Relaxed point defects in Ni4AsGe (Pmn21)

Each is one defect in a periodic cell, named by the atoms that it adds and removes. Nearby atoms may have rearranged, and its site needn't be the most stable one. Unless it was free, the lattice is the bulk crystal's, which may come from another functional.

One interstitial C atom (As8CGe8Ni32), relaxed in r2SCAN with the lattice free:
49
Lattice="0.5352 -5.5544 -6.7291 0.5506 -5.6077 6.7591 -7.378 -4.851 0.0171" pbc="T T T"
Ni -5.174 -9.721 -6.085
Ni -2.889 -6.994 -4.824
Ni -6.857 -8.977 -4.266
Ge -4.969 -10.408 -3.924
Ni -0.939 -8.333 -3.775
Ge -1.553 -5.274 -3.633
Ni -5.103 -7.066 -3.34
Ni 0.49 -6.282 -2.796
As -3.181 -8.35 -2.746
Ni -3.149 -10.814 -2.497
Ni -3.677 -4.835 -2.382
As 0.763 -8.474 -2.224
As -7.019 -7.791 -2.236
Ni -5.224 -9.254 -1.876
Ni -1.781 -6.756 -1.856
Ni -1.389 -9.318 -1.365
Ni -1.467 -4.261 -1.369
Ni -5.061 -11.856 -0.88
Ni -5.535 -6.301 -0.837
C -4.612 -4.645 -0.75
Ge 0.365 -5.677 -0.545
Ni -3.801 -2.941 -0.373
Ni -3.326 -8.063 -0.249
Ge -3.001 -10.799 -0.125
Ge -2.964 -5.712 -0.101
Ni 0.857 -9.003 -0.016
Ni -6.973 -8.233 0.034
Ni -5.02 -9.8 0.596
As -1.713 -2.553 0.623
Ni -0.803 -10.726 0.83
As -1.169 -8.254 0.87
As -4.575 -13.066 1.102
Ni -1.139 -4.926 1.119
As -5.12 -7.582 1.175
Ni -6.62 -11.748 1.457
Ni -7.16 -6.127 1.459
Ni -3.363 -4.188 1.913
Ni -2.768 -9.643 1.967
Ni -2.835 -6.814 2.029
Ni -6.687 -9.03 2.586
Ge -4.865 -10.474 2.791
Ni -1.047 -8.325 3.263
Ni -5.229 -7.068 3.4
Ge -1.44 -5.293 3.373
Ni 0.568 -6.386 3.915
As -3.206 -7.955 4.103
Ni -5.265 -9.262 4.866
Ni -1.823 -6.56 5.442
Ge 0.354 -5.741 6.118
